Relaxed structures from a DFT study of the step HfCl4 → HfCl3* + Cl* on bare α-Al2O3(0001)

They can include metastable forms, forms that only their symmetry keeps from distorting, and reference structures, such as a clean host or a free molecule. Many lattices were held, and may come from another functional. Learned potentials proposed many of the starting structures, and made any amorphous part.

A slab (56 Al, 4 Cl, 1 Hf and 84 O atoms), relaxed in r2SCAN+rVV10 with the first 35 atoms held:
145
Lattice="12.5758 0 0 -6.2879 10.891 0 0 0 20" pbc="T T F"
Al 0.001 0 4.75
Al 8.085 1.556 4.75
Al 3.594 3.112 4.75
Al -0.897 4.668 4.75
Al 7.187 6.224 4.75
Al 2.696 7.78 4.75
Al -1.796 9.335 4.75
O 11.002 0.59 4.887
O 1.299 1.069 4.887
O 3.871 1.453 4.887
O 6.511 2.146 4.887
O 9.383 2.625 4.887
O -0.621 3.009 4.887
O 2.019 3.702 4.887
O 4.892 4.181 4.887
O 7.464 4.565 4.887
O -2.472 5.258 4.887
O 0.401 5.737 4.887
O 2.972 6.121 4.887
O 5.612 6.814 4.887
O -4.091 7.293 4.887
O -1.519 7.677 4.887
O 1.121 8.369 4.887
O 3.994 8.848 4.887
O 6.565 9.233 4.887
O -3.37 9.925 4.887
O -0.498 10.404 4.887
O 2.074 10.788 4.887
Al 5.39 1.038 5.752
Al 0.899 2.594 5.752
Al 8.984 4.149 5.752
Al 4.492 5.705 5.752
Al 0.001 7.261 5.752
Al -4.49 8.817 5.752
Al 3.594 10.373 5.752
Al 2.703 0.52 6.027
Al 10.783 2.085 6.034
Al 6.288 3.638 6.036
Al 1.793 5.181 6.031
Al -2.695 6.739 6.041
Al 5.398 8.288 6.032
Al 0.886 9.853 6.021
O 4.278 0.068 7.016
O 6.812 0.557 7.034
O 9.58 0.927 7.034
O 2.287 2.114 7.029
O 5.105 2.491 7.031
O 7.871 3.186 7.028
O 10.38 3.663 7.042
O 0.604 4.032 7.019
O 3.378 4.74 7.028
O 5.886 5.242 7.027
O 8.698 5.603 7.034
O -1.112 6.286 7.026
O 1.392 6.771 7.014
O 4.201 7.185 7.043
O 6.971 7.847 7.033
O -3.093 8.338 7.025
O -0.283 8.711 7.021
O 2.49 9.39 7.027
O -4.758 10.264 7.017
O -0.236 1.587 7.054
O 4.996 9.914 7.054
Al 8.068 1.6 7.909
Al 3.586 3.124 7.93
Al -0.895 4.671 7.944
Al 7.19 6.223 7.946
Al 2.659 7.74 7.901
Al -1.804 9.332 7.912
Al -6.215 10.86 7.919
Al 3.579 10.374 8.213
Al 5.366 1.061 8.348
Al 0.901 2.598 8.336
Al 8.992 4.175 8.393
Al 4.509 5.706 8.35
Al -0.034 7.236 8.361
Al -4.475 8.794 8.354
O 1.061 0.961 9.233
O 3.846 1.674 9.199
O 6.714 2.011 9.211
O 9.205 2.473 9.232
O -0.604 3.215 9.205
O 2.186 3.6 9.219
O 4.709 4.083 9.225
O 7.451 4.776 9.205
O -2.262 5.166 9.221
O 0.215 5.621 9.209
O 2.986 6.358 9.203
O 5.79 6.718 9.235
O 8.311 7.194 9.239
O -1.523 7.906 9.216
O 1.321 8.256 9.169
O 6.572 9.458 9.211
O -3.199 9.823 9.22
O -0.696 10.311 9.156
O 8.421 0.034 9.299
O 3.795 8.873 9.337
O 10.98 0.454 9.397
Al 0.814 9.804 10.023
Al 2.713 0.518 10.23
Al 10.815 2.198 10.191
Al 1.755 5.185 10.235
Al 6.306 3.629 10.264
Al -2.67 6.732 10.288
Al 5.448 8.267 10.291
Al 8.062 1.616 10.507
Al 3.591 3.109 10.499
Al 7.247 6.177 10.537
Al 2.681 7.714 10.505
Al -1.795 9.342 10.499
Al -0.937 4.725 10.569
Al -6.262 10.874 10.57
Al 3.675 10.352 10.725
O 6.875 0.451 11.325
O 10.488 3.558 11.329
O 8.758 5.745 11.35
O 1.529 6.677 11.326
O -0.218 8.949 11.287
O 5.173 9.757 11.35
O -2.172 10.883 11.332
O -0.447 1.532 11.36
O 2.442 2.006 11.362
O 5.105 2.673 11.352
O 7.716 3.107 11.354
O 0.596 4.243 11.38
O 3.182 4.641 11.358
O 6.068 5.113 11.382
O -1.226 6.272 11.416
O 4.208 7.34 11.365
O 6.831 7.721 11.396
O -2.889 8.245 11.402
O 2.32 9.31 11.378
O -4.742 10.462 11.395
O 9.309 0.846 11.638
Al 0.865 2.59 11.573
Al 4.494 5.685 11.574
Al -4.466 8.804 11.612
Al 5.309 1.073 11.904
Al 0.046 7.335 11.917
Al 8.976 4.143 12.038
Hf 1.693 10.497 12.881
Cl 0.754 8.222 13.918
Cl 5.944 0.741 14.017
Cl 8.967 4.068 14.157
Cl 3.113 10.789 14.691

A slab (56 Al, 4 Cl, 1 Hf and 84 O atoms), relaxed in rev-vdW-DF2 with the first 35 atoms held:
145
Lattice="12.5758 0 0 -6.2879 10.891 0 0 0 20" pbc="T T F"
Al 0.001 0 4.75
Al 8.085 1.556 4.75
Al 3.594 3.112 4.75
Al -0.897 4.668 4.75
Al 7.187 6.224 4.75
Al 2.696 7.78 4.75
Al -1.796 9.335 4.75
O 11.002 0.59 4.887
O 1.299 1.069 4.887
O 3.871 1.453 4.887
O 6.511 2.146 4.887
O 9.383 2.625 4.887
O -0.621 3.009 4.887
O 2.019 3.702 4.887
O 4.892 4.181 4.887
O 7.464 4.565 4.887
O -2.472 5.258 4.887
O 0.401 5.737 4.887
O 2.972 6.121 4.887
O 5.612 6.814 4.887
O -4.091 7.293 4.887
O -1.519 7.677 4.887
O 1.121 8.369 4.887
O 3.994 8.848 4.887
O 6.565 9.233 4.887
O -3.37 9.925 4.887
O -0.498 10.404 4.887
O 2.074 10.788 4.887
Al 5.39 1.038 5.752
Al 0.899 2.594 5.752
Al 8.984 4.149 5.752
Al 4.492 5.705 5.752
Al 0.001 7.261 5.752
Al -4.49 8.817 5.752
Al 3.594 10.373 5.752
Al 2.703 0.52 6.05
Al 0.886 9.853 6.043
Al 10.783 2.085 6.056
Al 6.288 3.638 6.058
Al 1.792 5.181 6.053
Al -2.695 6.739 6.063
Al 5.399 8.289 6.054
O 4.277 0.069 7.038
O 7.869 3.187 7.049
O 0.606 4.033 7.041
O 3.376 4.741 7.049
O 5.886 5.24 7.047
O -1.115 6.286 7.047
O 1.391 6.769 7.035
O -3.092 8.336 7.046
O -0.281 8.713 7.043
O 2.486 9.391 7.049
O -4.756 10.265 7.039
O 6.813 0.554 7.058
O 9.583 0.929 7.056
O -0.239 1.588 7.078
O 2.288 2.111 7.05
O 5.106 2.493 7.052
O 10.38 3.661 7.063
O 8.7 5.604 7.054
O 4.204 7.187 7.066
O 6.969 7.848 7.055
O 4.998 9.91 7.073
Al 8.069 1.601 7.94
Al 2.661 7.74 7.93
Al -1.803 9.332 7.941
Al -6.218 10.861 7.95
Al 3.586 3.124 7.957
Al -0.896 4.67 7.973
Al 7.191 6.223 7.973
Al 3.581 10.372 8.245
Al 5.367 1.061 8.381
Al 0.9 2.597 8.373
Al 8.991 4.175 8.426
Al 4.51 5.705 8.387
Al -0.033 7.236 8.394
Al -4.475 8.794 8.39
O 3.844 1.671 9.241
O -0.608 3.214 9.25
O 7.448 4.773 9.246
O 2.983 6.354 9.245
O 1.321 8.258 9.212
O -0.693 10.311 9.201
O 8.424 0.035 9.349
O 1.065 0.96 9.277
O 6.712 2.013 9.254
O 9.206 2.475 9.273
O 2.187 3.603 9.261
O 4.713 4.081 9.266
O -2.264 5.169 9.262
O 0.217 5.62 9.251
O 5.791 6.72 9.277
O 8.314 7.192 9.281
O -1.525 7.904 9.261
O 6.569 9.456 9.253
O -3.199 9.826 9.263
O 10.988 0.457 9.437
O 3.798 8.869 9.378
Al 0.816 9.806 10.084
Al 10.812 2.197 10.249
Al 2.713 0.518 10.279
Al 6.305 3.629 10.314
Al 1.755 5.184 10.285
Al -2.671 6.733 10.337
Al 5.449 8.266 10.339
Al 8.063 1.621 10.565
Al 3.591 3.11 10.551
Al -0.939 4.723 10.624
Al 7.248 6.177 10.588
Al 2.68 7.712 10.557
Al -1.794 9.343 10.555
Al -6.259 10.873 10.624
Al 3.675 10.357 10.781
O 6.877 0.453 11.398
O -0.455 1.527 11.435
O 2.447 2.003 11.432
O 5.105 2.68 11.42
O 7.713 3.11 11.426
O 10.487 3.555 11.402
O 3.176 4.639 11.429
O 8.759 5.75 11.416
O 1.532 6.673 11.396
O 4.207 7.347 11.436
O -0.216 8.952 11.361
O 2.319 9.31 11.445
O 5.175 9.755 11.417
O -2.176 10.882 11.402
O 0.596 4.247 11.451
O 6.072 5.112 11.452
O -1.231 6.269 11.483
O 6.826 7.718 11.466
O -2.883 8.242 11.474
O -4.741 10.468 11.468
O 9.321 0.859 11.706
Al 0.864 2.588 11.666
Al 4.494 5.687 11.667
Al -4.466 8.803 11.704
Al 5.304 1.076 11.988
Al 0.045 7.332 11.999
Al 8.975 4.149 12.127
Hf 1.705 10.5 12.962
Cl 0.769 8.223 14.01
Cl 5.953 0.74 14.113
Cl 8.967 4.089 14.259
Cl 3.145 10.802 14.764

A slab (56 Al, 4 Cl, 1 Hf and 84 O atoms), relaxed in PBEsol with the first 35 atoms held:
145
Lattice="12.5758 0 0 -6.2879 10.891 0 0 0 20" pbc="T T F"
Al 0.001 0 4.75
Al 8.085 1.556 4.75
Al 3.594 3.112 4.75
Al -0.897 4.668 4.75
Al 7.187 6.224 4.75
Al 2.696 7.78 4.75
Al -1.796 9.335 4.75
O 11.002 0.59 4.887
O 1.299 1.069 4.887
O 3.871 1.453 4.887
O 6.511 2.146 4.887
O 9.383 2.625 4.887
O -0.621 3.009 4.887
O 2.019 3.702 4.887
O 4.892 4.181 4.887
O 7.464 4.565 4.887
O -2.472 5.258 4.887
O 0.401 5.737 4.887
O 2.972 6.121 4.887
O 5.612 6.814 4.887
O -4.091 7.293 4.887
O -1.519 7.677 4.887
O 1.121 8.369 4.887
O 3.994 8.848 4.887
O 6.565 9.233 4.887
O -3.37 9.925 4.887
O -0.498 10.404 4.887
O 2.074 10.788 4.887
Al 5.39 1.038 5.752
Al 0.899 2.594 5.752
Al 8.984 4.149 5.752
Al 4.492 5.705 5.752
Al 0.001 7.261 5.752
Al -4.49 8.817 5.752
Al 3.594 10.373 5.752
Al 2.703 0.52 6.041
Al 10.783 2.085 6.048
Al 6.288 3.638 6.05
Al 1.792 5.181 6.044
Al 5.398 8.289 6.045
Al 0.886 9.853 6.035
Al -2.695 6.739 6.054
O 4.277 0.069 7.028
O 6.811 0.555 7.048
O 9.583 0.928 7.046
O 2.287 2.111 7.04
O 5.107 2.492 7.042
O 7.871 3.188 7.04
O 0.606 4.032 7.031
O 3.377 4.74 7.04
O 5.885 5.24 7.037
O 8.701 5.604 7.045
O -1.114 6.288 7.037
O 1.391 6.769 7.026
O 6.969 7.848 7.046
O -3.094 8.337 7.036
O -0.28 8.712 7.033
O 2.487 9.392 7.038
O -4.757 10.264 7.03
O -0.238 1.589 7.067
O 10.38 3.661 7.055
O 4.204 7.184 7.055
O 4.996 9.91 7.063
Al 8.069 1.601 7.927
Al 3.585 3.122 7.943
Al 2.662 7.742 7.916
Al -1.803 9.332 7.926
Al -6.22 10.861 7.936
Al -0.895 4.672 7.959
Al 7.191 6.221 7.959
Al 3.579 10.372 8.233
Al 5.369 1.062 8.367
Al 0.9 2.598 8.353
Al 8.993 4.175 8.413
Al 4.509 5.705 8.367
Al -0.032 7.236 8.38
Al -4.476 8.795 8.371
O 3.845 1.673 9.219
O 6.715 2.014 9.236
O -0.604 3.214 9.233
O 2.184 3.599 9.242
O 7.45 4.775 9.225
O -2.261 5.169 9.242
O 0.217 5.62 9.23
O 2.985 6.353 9.226
O -1.522 7.907 9.241
O 1.322 8.256 9.192
O 6.57 9.457 9.234
O -3.201 9.824 9.244
O -0.695 10.31 9.181
O 8.424 0.037 9.329
O 1.062 0.963 9.258
O 9.207 2.472 9.255
O 4.712 4.083 9.251
O 5.788 6.716 9.258
O 8.313 7.196 9.264
O 10.985 0.455 9.417
O 3.795 8.868 9.355
Al 0.818 9.806 10.058
Al 10.811 2.197 10.226
Al 2.711 0.518 10.257
Al 6.31 3.628 10.295
Al 1.753 5.183 10.264
Al -2.667 6.734 10.317
Al 5.445 8.266 10.318
Al 8.066 1.618 10.546
Al 3.591 3.107 10.527
Al 2.678 7.713 10.531
Al -1.792 9.344 10.529
Al -0.939 4.725 10.6
Al 7.249 6.176 10.565
Al -6.266 10.872 10.599
Al 3.67 10.355 10.763
O -0.214 8.96 11.339
O 6.871 0.453 11.361
O -0.462 1.526 11.404
O 2.45 1.999 11.402
O 5.106 2.682 11.393
O 7.716 3.11 11.4
O 10.488 3.556 11.373
O 0.595 4.252 11.422
O 3.171 4.635 11.397
O 6.078 5.107 11.423
O 8.762 5.753 11.386
O 1.534 6.671 11.368
O 4.206 7.349 11.403
O 6.821 7.716 11.434
O -2.878 8.24 11.442
O 2.313 9.306 11.413
O 5.172 9.752 11.391
O -4.744 10.473 11.434
O -2.182 10.879 11.371
O -1.229 6.273 11.454
Al 0.863 2.589 11.571
Al 4.495 5.684 11.569
Al -4.466 8.803 11.611
O 9.307 0.845 11.692
Al 5.3 1.074 11.945
Al 0.049 7.336 11.959
Al 8.977 4.151 12.092
Hf 1.668 10.481 12.92
Cl 0.771 8.223 13.962
Cl 5.926 0.701 14.059
Cl 8.976 4.117 14.215
Cl 3.034 10.81 14.758
